Relaxed structures: Pn-3m SiC2N4(100) on I4/mmm Cs2HgO2(001)

2 cells of SiC2N4(100) on 5 of Cs2HgO2(001), with [01-1] along [2-10]; the film is strained by +3.8% and +3.8% in the plane and −8.1% along its normal. The learned potential PET-MAD placed the film on the substrate, for up to three pairs of terminations. DFT then relaxed up to 6 Å on each side of the interface, with the rest of the substrate held and the rest of the film rigid, and the same atoms of each slab alone.

The interface (24 C, 30 Cs, 15 Hg, 48 N, 30 O and 12 Si atoms), relaxed in r2SCAN+rVV10:
159
Lattice="4.3577 8.7154 0 -8.7154 4.3577 0 0 0 51.84" pbc="T T F"
Cs -2.174 2.185 6.516
Cs -6.531 6.543 6.516
Cs -2.174 6.543 6.516
Cs 2.184 6.543 6.516
Cs -2.174 10.9 6.516
O -8.707 4.367 7.074
O -4.349 4.367 7.074
O 0.009 4.367 7.074
O -4.349 8.725 7.074
O 0.009 8.724 7.074
Hg -8.711 4.362 9.039
Hg -4.354 4.362 9.039
Hg 0.004 4.362 9.039
Hg -4.354 8.72 9.039
Hg 0.004 8.72 9.039
O 0 0 11.007
O -4.358 4.358 11.007
O 0 4.358 11.007
O -4.358 8.715 11.007
O 0 8.715 11.007
Cs -2.179 2.179 11.42
Cs -6.537 6.536 11.42
Cs -2.179 6.537 11.42
Cs 2.179 6.537 11.42
Cs -2.179 10.894 11.42
Cs 0 0 13.916
Cs -4.358 4.358 13.916
Cs 0 4.358 13.916
Cs -4.358 8.715 13.916
Cs 0 8.715 13.916
O -2.179 2.179 14.33
O -6.537 6.536 14.33
O -2.179 6.537 14.33
O 2.179 6.537 14.33
O -2.179 10.894 14.33
Hg -2.179 2.179 16.313
Hg -6.537 6.536 16.313
Hg -2.179 6.537 16.313
Hg 2.179 6.537 16.313
Hg -2.179 10.894 16.313
O -2.179 2.179 18.297
O -6.537 6.536 18.297
O -2.179 6.537 18.297
O 2.179 6.537 18.297
O -2.179 10.894 18.297
Cs 0 0 18.71
Cs -4.358 4.358 18.71
Cs 0 4.358 18.71
Cs -4.358 8.715 18.71
Cs 0 8.715 18.71
Cs -2.179 2.179 21.206
Cs -6.537 6.536 21.206
Cs -2.179 6.537 21.206
Cs 2.179 6.537 21.206
Cs -2.179 10.894 21.206
O -0.007 4.346 21.522
O -0.001 0.005 21.634
O -4.363 4.35 21.631
O -4.359 8.706 21.611
O -0.012 8.71 21.601
Hg 0.045 4.378 23.489
Hg -4.339 4.42 23.602
Hg -8.627 4.463 23.602
Hg -4.3 8.743 23.581
Hg 0.01 8.805 23.569
O 0.113 4.435 25.425
O -8.537 4.55 25.546
O -4.311 4.495 25.546
O -4.248 8.805 25.525
O 0.043 8.893 25.511
Cs 2.244 6.685 25.951
Cs -2.086 10.994 26.213
Cs -2.041 6.561 26.284
Cs -6.485 6.742 26.32
Cs -2.038 2.412 26.391
N 0.9 5.894 28.605
N -1.107 4.46 28.656
C -0.139 5.137 28.673
N 3.128 7.397 29.24
C -4.388 11.8 29.341
N -3.159 11.843 29.37
Si 1.715 6.582 29.864
N -4.798 3.216 30.225
Si -6.387 3.702 30.518
N -6.553 5.411 30.646
C -7.687 5.878 30.749
N -0.088 1.961 30.806
C -3.743 2.986 30.802
N 0.808 7.723 30.767
N -4.098 8.927 30.804
C -5.232 9.353 30.916
N 2.349 5.42 30.982
C -0.338 7.96 31.078
N -2.706 2.732 31.34
N -1.461 8.255 31.401
Si -1.226 2.293 32.035
Si -2.955 8.665 32.034
N -1.432 0.848 32.919
N -0.597 3.602 32.895
N -3.611 7.384 32.919
N -2.776 10.138 32.895
C 0.079 4.388 33.518
C -4.278 6.569 33.515
C 2.259 8.748 33.515
C -2.1 10.925 33.518
N -5.781 3.017 34.119
N 0.756 5.196 34.119
N -4.952 5.767 34.12
N 1.585 7.946 34.12
Si -5.369 4.394 35.045
Si 1.167 6.572 35.045
N -3.985 3.988 35.962
N -6.75 4.808 35.958
N 2.552 6.167 35.962
N -0.213 6.987 35.958
C -3.183 3.313 36.569
C -7.548 5.482 36.57
C -1.011 7.661 36.57
C -5.361 9.85 36.569
N 0.36 1.793 37.177
N -2.388 2.63 37.179
N -1.818 8.329 37.177
N -4.567 9.166 37.179
Si -1.013 2.217 38.096
Si -3.192 8.753 38.096
N -1.432 0.848 39.024
N -0.597 3.602 39
N -3.611 7.384 39.024
N -2.776 10.138 39
C 0.079 4.388 39.623
C -4.278 6.569 39.62
C 2.259 8.748 39.62
C -2.1 10.925 39.623
N -5.781 3.017 40.224
N 0.756 5.196 40.224
N -4.952 5.767 40.224
N 1.585 7.946 40.224
Si -5.579 4.455 41.078
Si 0.958 6.633 41.078
N -7.071 4.935 41.699
N -0.534 7.114 41.699
C -8.131 5.279 42.11
C -1.594 7.458 42.11
N -0.505 1.331 42.447
N -4.526 4.147 42.365
N 2.01 6.326 42.365
N -2.684 7.867 42.447
C -3.567 3.537 42.715
C -5.746 10.074 42.715
N -2.524 3.012 43.072
N -4.703 9.549 43.072
Si -1.906 1.474 43.278
Si -4.085 8.011 43.278
N -4.792 6.788 44.066
N 1.744 8.967 44.066
C -6.065 6.789 44.353
C 0.472 8.967 44.353
N -7.214 6.769 44.592
N -0.678 8.948 44.592

The strained slab of Pn-3m SiC2N4(100) alone (24 C, 48 N and 12 Si atoms), relaxed in r2SCAN+rVV10:
84
Lattice="4.3577 8.7154 0 -8.7154 4.3577 0 0 0 30.24" pbc="T T F"
N 1.247 6.436 7.273
C 0.263 5.705 7.693
N -7.056 3.592 7.828
N 3.586 7.955 7.799
C -3.944 12.327 7.837
N -0.634 5.035 8.067
Si 2.117 7.197 8.433
Si -5.832 4.295 8.647
N -4.38 3.582 8.775
C -3.284 3.466 9.325
N -6.06 5.799 9.303
N 1.266 8.41 9.317
C -7.177 6.338 9.391
N -3.672 9.579 9.366
N 0.484 2.516 9.464
C -4.798 10.023 9.517
N 2.8 6.119 9.619
C 0.116 8.627 9.628
N -2.242 3.28 9.851
N -1.007 8.911 9.967
Si -0.746 2.931 10.583
Si -2.512 9.305 10.57
N -0.163 4.25 11.441
N -2.342 10.786 11.441
N -0.998 1.496 11.465
N -3.176 8.032 11.465
C 0.513 5.036 12.064
C -3.844 7.217 12.061
C 2.693 9.396 12.061
C -1.666 11.573 12.064
N -5.347 3.665 12.665
N 1.19 5.844 12.665
N -4.518 6.415 12.665
N 2.019 8.594 12.665
Si -4.935 5.042 13.591
Si 1.601 7.22 13.591
N -3.55 4.636 14.508
N -6.316 5.456 14.504
N 2.986 6.815 14.508
N 0.221 7.635 14.504
C -2.748 3.961 15.114
C -7.114 6.13 15.116
C -0.577 8.309 15.116
C -4.927 10.498 15.114
N 0.795 2.441 15.723
N -1.954 3.278 15.725
N -1.384 8.977 15.723
N -4.133 9.814 15.725
Si -0.579 2.865 16.642
Si -2.758 9.401 16.642
N -0.163 4.25 17.546
N -2.342 10.786 17.546
N -0.998 1.496 17.57
N -3.176 8.032 17.57
C 0.513 5.036 18.169
C -3.844 7.217 18.166
C 2.693 9.396 18.166
C -1.666 11.573 18.169
N -5.347 3.665 18.77
N 1.19 5.844 18.77
N -4.518 6.415 18.77
N 2.019 8.594 18.77
Si -5.144 5.103 19.624
Si 1.392 7.281 19.624
N -6.637 5.583 20.244
N -0.1 7.762 20.244
C -7.697 5.927 20.656
C -1.16 8.106 20.656
N -4.092 4.795 20.911
N 2.445 6.974 20.911
N -0.071 1.979 20.993
N -2.25 8.515 20.993
C -3.133 4.185 21.261
C -5.312 10.722 21.261
N -2.09 3.66 21.618
N -4.269 10.197 21.618
Si -1.472 2.122 21.824
Si -3.651 8.659 21.824
N -4.358 7.436 22.612
N 2.179 9.615 22.612
C -5.631 7.436 22.899
C 0.906 9.615 22.899
N -6.78 7.417 23.138
N -0.243 9.596 23.138
